Relaxed point defects in GaAl3O6 (P-1)

Each is one defect in a periodic cell, named by the atoms that it adds and removes. Nearby atoms may have rearranged, and its site needn't be the most stable one. Unless it was free, the lattice is the bulk crystal's, which may come from another functional.

One interstitial Al atom (Al37Ga12O72, charge +3), loosely relaxed in r2SCAN:
121
Lattice="-4.2164 7.3275 5.7724 -11.3399 -0.0012 -0.0014 2.9053 -2.9344 11.5453" pbc="T T T"
Al -6.997 0.005 1.81
Al -1.325 0.061 1.937
O -5.844 1.475 1.889
O -11.511 1.509 2.012
O -8.318 1.497 2.008
O -2.69 1.491 2.085
O -7.21 -0.003 3.716
O -7.166 2.989 3.74
O -9.72 0.018 3.785
O -1.537 -0.019 3.774
O -12.893 2.952 3.814
O -4.047 -0.031 3.857
Al -8.553 1.485 3.903
O -9.728 2.964 3.869
Al -2.917 1.461 3.988
O -4.095 2.915 3.965
Al -2.91 4.341 3.977
Al -8.522 4.403 3.955
Ga -5.647 -0.048 4.73
Al -11.306 2.945 4.682
Al -5.668 2.871 4.73
Ga -11.312 5.878 4.669
Ga 0.066 0.019 4.76
Ga -5.666 5.848 5.254
O -8.367 -1.347 5.7
O -11.329 1.549 5.743
O -11.347 4.365 5.707
O -2.701 -1.404 5.771
O -8.419 1.437 5.753
O -2.772 1.368 5.825
O -5.713 1.461 5.769
O -2.831 4.431 5.808
O -8.411 4.459 5.786
O -14.169 7.241 5.809
O -8.406 7.264 5.769
O -5.714 4.194 5.876
Al -8.469 0.027 6.795
Ga -8.475 2.939 6.801
Ga -2.823 2.894 6.831
Al -14.147 5.831 6.849
Al -8.499 5.867 6.823
Al -2.783 -0.049 6.88
Al -11.244 4.41 7.548
Al 0.119 -1.466 7.606
O -4.389 -0.053 7.647
O -10.028 0.003 7.592
Al -5.566 1.412 7.605
Al -11.208 1.468 7.59
O -4.436 5.843 7.575
O -10.045 5.853 7.639
Al -5.632 -1.453 7.694
O -10.05 2.963 7.721
Al -5.579 4.321 7.689
O -12.591 5.864 7.724
O -6.957 -0.035 7.778
O -1.216 -0.012 7.753
O -12.54 2.949 7.752
O -6.918 2.91 7.841
O -4.399 2.872 7.779
O -6.966 5.808 7.785
O -5.788 1.413 9.531
O -11.412 1.468 9.499
O -11.431 4.418 9.506
O -5.765 -1.458 9.599
O -0.024 -1.452 9.554
O -2.539 1.458 9.56
Al -1.418 2.941 9.627
O -5.739 4.393 9.57
O -2.585 4.424 9.612
Al -12.759 5.9 9.629
O -8.311 -1.467 9.749
O -2.622 -1.436 9.692
Al -1.395 -0.023 9.658
O -8.234 1.466 9.724
Al -7.04 2.851 9.692
Al -7.041 5.905 9.696
Al -7.121 -0.03 9.752
O -8.217 4.334 9.961
Ga -4.138 1.423 10.377
Al -9.958 4.36 10.412
Al -4.137 4.452 10.388
Al -4.183 -1.451 10.502
Al 1.463 -1.424 10.539
Ga -9.868 1.459 10.514
O -4.2 2.992 11.369
O -4.24 -2.884 11.503
O -4.216 -0.011 11.519
O -1.266 0.004 11.498
O -1.258 2.885 11.486
O -9.842 5.721 11.546
O -4.16 5.79 11.51
O -9.92 -0.021 11.588
O -7.014 0.01 11.609
O -9.863 3.009 11.556
O 1.41 -2.765 11.668
O -6.859 2.846 11.726
Ga -7.831 4.451 12.004
Ga -12.61 4.457 12.421
Al -1.276 1.424 12.454
Ga -7.028 -1.519 12.634
Ga -1.331 -1.484 12.58
Al -7.178 1.327 12.708
Al -5.319 3.069 12.678
Al -9.832 -0.014 13.44
Al -4.08 0.002 13.359
O -2.788 1.439 13.385
O -8.701 1.482 13.483
O -5.527 1.479 13.499
Al -9.906 2.916 13.453
O -2.799 4.437 13.451
O 0.119 1.481 13.564
O -11.183 4.395 13.609
O -8.723 4.366 13.554
O -5.399 4.495 13.601
Al -2.813 2.925 14.292
O -10.109 2.92 15.342
O -6.76 2.934 15.37
O -4.158 2.888 15.427
O -1.384 2.918 15.419
Al -5.67 4.449 15.448
Al -11.353 4.428 15.527

One interstitial Al atom (Al37Ga12O72, charge +1), loosely relaxed in r2SCAN:
121
Lattice="-4.2164 7.3275 5.7724 -11.3399 -0.0012 -0.0014 2.9053 -2.9344 11.5453" pbc="T T T"
O -4.183 -0.039 0.153
Al -1.284 0.018 1.823
Al -7.017 -0.012 1.872
O -11.487 1.481 1.904
O -8.339 1.48 2.049
O -5.878 1.476 1.952
O -2.609 1.515 2.02
O -4.081 0.044 3.651
O -1.526 0.005 3.679
O -7.226 -0.036 3.753
O -12.823 2.946 3.786
O -7.177 2.939 3.793
O -9.724 -0.027 3.867
Al -8.559 1.443 3.945
Al -2.85 1.469 3.917
O -9.724 2.933 3.949
O -4.046 2.923 3.895
Al -8.518 4.364 3.945
Al -2.852 4.373 3.944
Ga -5.6 -0.048 4.689
Ga 0.011 -0.041 4.747
Al -11.299 2.906 4.734
Al -5.617 2.888 4.7
Ga -11.34 5.842 4.799
Ga -5.51 5.802 4.822
O -2.839 -1.244 5.502
O -5.646 1.466 5.724
O -8.423 -1.426 5.785
O -8.414 1.389 5.786
O -2.743 1.397 5.765
O -11.368 1.488 5.763
O -11.334 4.317 5.778
O -5.637 4.267 5.778
O -2.743 4.427 5.799
O -8.465 4.468 5.787
O -14.077 7.257 5.8
Al -2.785 -0.05 6.77
Al -8.463 -0.019 6.834
Ga -8.49 2.919 6.777
Ga -2.789 2.901 6.813
Al -14.12 5.84 6.832
Al -8.487 5.832 6.886
Al -5.583 -1.477 7.62
O -4.339 -0.063 7.6
O -10.053 -0.028 7.605
Al -11.221 1.443 7.611
Al -5.51 1.402 7.565
Al -11.236 4.375 7.636
Al -5.522 4.358 7.607
O -10.063 5.842 7.644
O -4.366 5.845 7.594
Al 0.157 -1.485 7.666
O -6.903 -0.069 7.731
O -10.068 2.913 7.693
O -6.872 2.917 7.722
O -4.377 2.887 7.71
O -6.895 5.809 7.708
O -1.275 -0.081 7.789
O -1.216 2.915 7.813
O -12.598 5.828 7.776
O -8.316 1.37 9.444
O -5.758 1.393 9.439
O -0.099 1.438 9.518
Al -7.159 2.83 9.522
O -5.716 4.393 9.545
Al -7.119 5.904 9.53
O -5.738 -1.439 9.6
O -11.396 4.384 9.557
O -8.289 4.375 9.603
O -2.65 -1.572 9.655
O -8.248 -1.487 9.707
O 0.027 -1.366 9.7
Al -7.077 -0.03 9.688
Al -1.409 0.01 9.727
O -2.598 1.442 9.658
Al -1.426 2.912 9.715
O -2.605 4.378 9.71
Al -12.763 5.844 9.714
Ga -9.829 1.474 10.477
Ga -4.225 1.477 10.502
Al -9.844 4.376 10.464
Al -4.17 4.378 10.487
Al -4.226 -1.459 10.555
Al 1.587 -1.419 10.572
O -7.053 2.668 11.269
O 1.44 -2.883 11.527
O -9.866 2.987 11.533
O -9.859 5.769 11.52
O -4.233 -2.884 11.568
O -9.836 0.001 11.564
O -6.957 0.048 11.551
O -4.225 -0.037 11.552
O -1.332 0.018 11.583
O -1.285 2.856 11.559
O -4.294 2.995 11.571
O -4.297 5.76 11.568
Ga -6.827 4.373 11.919
Ga -6.987 -1.466 12.577
Al -7.011 1.488 12.557
Al -1.339 1.453 12.603
Ga -12.658 4.381 12.575
Ga -1.341 -1.437 12.721
Al -9.73 0.026 13.402
Al -4.108 0.008 13.406
O -8.552 1.499 13.422
O -2.913 1.463 13.41
Al -9.8 2.909 13.406
Al -4.051 2.933 13.448
O 0.211 1.452 13.538
O -2.883 4.386 13.49
O -5.484 1.498 13.565
O -11.112 4.389 13.587
O -8.729 4.383 13.722
O -5.194 4.408 13.948
Al -7.033 4.4 14.164
O -9.99 2.87 15.336
O -4.217 2.816 15.432
O -1.094 2.908 15.399
O -6.806 3.037 15.388
Al -11.29 4.381 15.491
Al -5.157 4.387 15.757

One interstitial Al atom (Al37Ga12O72, charge +2, atomic moments summing to 0.7 μB), loosely relaxed in r2SCAN:
121
Lattice="-4.2164 7.3275 5.7724 -11.3399 -0.0012 -0.0014 2.9053 -2.9344 11.5453" pbc="T T T"
Al -1.303 0.005 1.848
Al -7.011 -0.014 1.87
O -11.497 1.466 1.926
O -5.871 1.471 1.95
O -8.34 1.483 2.047
O -2.626 1.498 2.039
O -4.08 0.043 3.733
O -1.551 -0.008 3.717
O -7.229 -0.025 3.754
O -12.834 2.948 3.792
O -7.173 2.951 3.785
O -9.726 -0.039 3.871
Al -8.566 1.442 3.941
Al -2.863 1.479 3.939
O -9.726 2.935 3.939
O -4.053 2.93 3.906
Al -8.516 4.353 3.934
Al -2.856 4.376 3.942
Ga -5.628 -0.018 4.717
Ga 0.007 -0.04 4.74
Al -11.302 2.904 4.729
Al -5.622 2.904 4.709
Ga -11.351 5.839 4.816
Ga -5.522 5.815 4.805
O -2.83 -1.304 5.617
O -8.44 -1.433 5.786
O -8.41 1.396 5.781
O -2.754 1.413 5.787
O -11.367 1.483 5.757
O -5.663 1.496 5.75
O -11.325 4.313 5.778
O -5.659 4.291 5.779
O -2.744 4.439 5.802
O -8.454 4.477 5.773
O -14.08 7.251 5.801
O -8.397 7.282 5.91
Al -8.461 -0.016 6.82
Al -2.803 -0.018 6.797
Ga -8.479 2.927 6.774
Ga -2.795 2.922 6.831
Al -14.126 5.843 6.85
Al -8.477 5.831 6.887
Al -5.585 -1.468 7.597
O -10.052 -0.025 7.596
O -4.356 -0.039 7.62
Al -5.528 1.428 7.59
Al -11.212 1.456 7.599
Al -11.218 4.377 7.638
Al -5.549 4.371 7.608
O -10.052 5.848 7.643
O -4.369 5.834 7.639
Al 0.173 -1.469 7.664
O -6.917 -0.056 7.744
O -10.055 2.911 7.69
O -4.384 2.918 7.744
O -1.276 -0.093 7.787
O -6.88 2.937 7.761
O -1.201 2.911 7.807
O -12.584 5.835 7.773
O -6.903 5.809 7.751
O -8.312 1.379 9.508
O -5.779 1.407 9.468
O -0.099 1.423 9.511
O -2.666 -1.594 9.627
O -5.722 -1.466 9.572
O -2.599 1.449 9.648
Al -7.192 2.833 9.578
O -11.373 4.384 9.557
O -8.285 4.381 9.624
O -5.723 4.395 9.641
Al -7.16 5.916 9.594
O -8.255 -1.496 9.704
O 0.011 -1.421 9.656
Al -7.088 -0.038 9.689
Al -1.412 0.015 9.711
Al -1.388 2.907 9.707
O -2.548 4.376 9.665
Al -12.728 5.85 9.709
Al -4.082 4.38 10.416
Ga -9.849 1.455 10.496
Ga -4.225 1.475 10.49
Al -9.827 4.382 10.488
Al -4.235 -1.459 10.56
Al 1.573 -1.447 10.567
O -7.045 2.726 11.37
O 1.438 -2.896 11.544
O -6.959 0.032 11.55
O -4.222 -0.033 11.545
O -9.894 2.972 11.525
O -4.321 3.03 11.548
O -9.888 5.792 11.519
O -4.225 -2.882 11.568
O -9.864 -0.031 11.563
O -1.333 0.007 11.561
O -1.304 2.856 11.556
O -4.321 5.722 11.552
Ga -6.358 4.372 11.792
Ga -7.001 -1.479 12.587
Al -1.334 1.442 12.589
Al -7.022 1.454 12.568
Ga -12.655 4.377 12.584
Ga -1.339 -1.443 12.706
Al -9.744 0.009 13.407
Al -4.105 -0.005 13.402
O -8.563 1.479 13.416
O -2.912 1.455 13.389
Al -9.798 2.899 13.377
Al -4.031 2.907 13.438
O 0.206 1.442 13.534
O -8.678 4.383 13.545
O -2.906 4.382 13.482
O -5.482 1.504 13.555
O -11.099 4.389 13.58
O -5.286 4.405 13.818
Al -7.09 4.395 14.149
O -9.97 2.893 15.307
O -4.233 2.856 15.384
O -1.097 2.909 15.389
O -6.82 3.056 15.363
Al -11.287 4.376 15.488
Al -5.222 4.377 15.73
